Relaxed structures from a DFT study of C on Si's site in CoSi (P213)

They can include metastable forms and reference structures, such as a clean host or a free molecule. Learned potentials proposed many of the starting structures, and made any amorphous part.

A periodic cell (CCo64Si63, net moment 1.5 μB), relaxed in r2SCAN:
128
Lattice="0 8.764 8.764 8.764 0 8.764 8.764 8.764 0" pbc="T T T"
Co 5.014 5.02 0.64
Co 0.651 0.651 0.651
Co 8.13 7.213 1.565
Co 3.755 2.885 1.691
Co 5.987 3.739 2.809
Si 5.056 5.891 2.833
Co 5.937 8.128 2.826
Co 10.336 8.148 2.843
Co 1.691 3.755 2.885
Si 9.471 10.288 2.889
C 3.563 3.563 3.563
Co 2.809 5.987 3.739
Si 8.079 8.078 3.698
Co 7.218 10.32 3.745
Co 2.885 1.691 3.755
Co 7.165 5.914 3.764
Co 4.772 4.772 4.772
Co 5.02 0.64 5.014
Co 0.64 5.014 5.02
Co 9.406 5.024 5.017
Si 5.871 7.257 5.045
Co 5.017 9.406 5.024
Co 9.406 9.41 5.016
Si 5.891 2.833 5.056
Si 10.268 7.261 5.065
Si 10.254 11.639 5.108
Co 8.128 2.826 5.937
Si 7.257 5.045 5.871
Si 2.833 5.056 5.891
Co 3.764 7.165 5.914
Co 8.108 7.199 5.918
Co 12.507 7.22 5.929
Si 7.252 9.442 5.886
Si 11.635 9.456 5.879
Co 8.114 11.59 5.941
Co 3.739 2.809 5.987
Co 10.32 3.745 7.218
Co 5.914 3.764 7.165
Co 1.565 8.13 7.213
Co 5.918 8.108 7.199
Co 10.305 8.123 7.202
Co 14.704 8.129 7.21
Co 5.929 12.507 7.22
Co 10.305 12.503 7.234
Si 5.045 5.871 7.257
Si 9.442 5.886 7.252
Si 5.065 10.268 7.261
Si 9.437 10.264 7.262
Si 13.833 10.263 7.262
Si 9.445 14.656 7.269
Co 7.213 1.565 8.13
Si 8.078 3.698 8.079
Co 2.826 5.937 8.128
Co 7.199 5.918 8.108
Co 11.59 5.941 8.114
Si 3.698 8.079 8.078
Si 8.07 8.07 8.07
Si 12.456 8.089 8.07
Co 2.843 10.336 8.148
Co 7.202 10.305 8.123
Co 11.581 10.32 8.123
Si 8.07 12.456 8.089
Si 12.452 12.466 8.088
Co 7.21 14.704 8.129
Co 5.024 5.017 9.406
Co 9.41 5.016 9.406
Si 5.886 7.252 9.442
Si 10.264 7.262 9.437
Si 14.656 7.269 9.445
Co 5.016 9.406 9.41
Co 9.401 9.401 9.401
Co 13.789 9.409 9.403
Co 9.403 13.789 9.409
Si 10.288 2.889 9.471
Si 5.879 11.635 9.456
Si 10.269 11.641 9.459
Si 14.653 11.642 9.452
Si 10.276 16.032 9.459
Co 8.148 2.843 10.336
Si 7.261 5.065 10.268
Si 11.639 5.108 10.254
Co 3.745 7.218 10.32
Co 8.123 7.202 10.305
Co 12.503 7.234 10.305
Si 7.262 9.437 10.264
Si 2.889 9.471 10.288
Si 11.641 9.459 10.269
Si 16.032 9.459 10.276
Co 8.123 11.581 10.32
Co 12.508 11.598 10.318
Si 7.262 13.833 10.263
Si 11.64 13.835 10.274
Si 9.456 5.879 11.635
Co 5.941 8.114 11.59
Co 10.32 8.123 11.581
Si 5.108 10.254 11.639
Si 9.459 10.269 11.641
Si 13.835 10.274 11.64
Co 10.318 12.508 11.598
Co 14.703 12.506 11.597
Si 9.452 14.653 11.642
Si 13.834 14.65 11.641
Co 7.22 5.929 12.507
Si 8.089 8.07 12.456
Si 12.466 8.088 12.452
Co 7.234 10.305 12.503
Co 11.598 10.318 12.508
Si 8.088 12.452 12.466
Si 12.463 12.463 12.463
Si 16.85 12.462 12.47
Co 11.597 14.703 12.506
Si 12.47 16.85 12.462
Si 10.263 7.262 13.833
Co 9.409 9.403 13.789
Si 10.274 11.64 13.835
Si 14.65 11.641 13.834
Co 13.787 13.787 13.787
Si 14.658 16.019 13.831
Co 8.129 7.21 14.704
Si 7.269 9.445 14.656
Si 11.642 9.452 14.653
Co 12.506 11.597 14.703
Si 11.641 13.834 14.65
Si 16.019 13.831 14.658
Si 9.459 10.276 16.032
Si 13.831 14.658 16.019
Si 12.462 12.47 16.85
Si 16.85 16.85 16.85
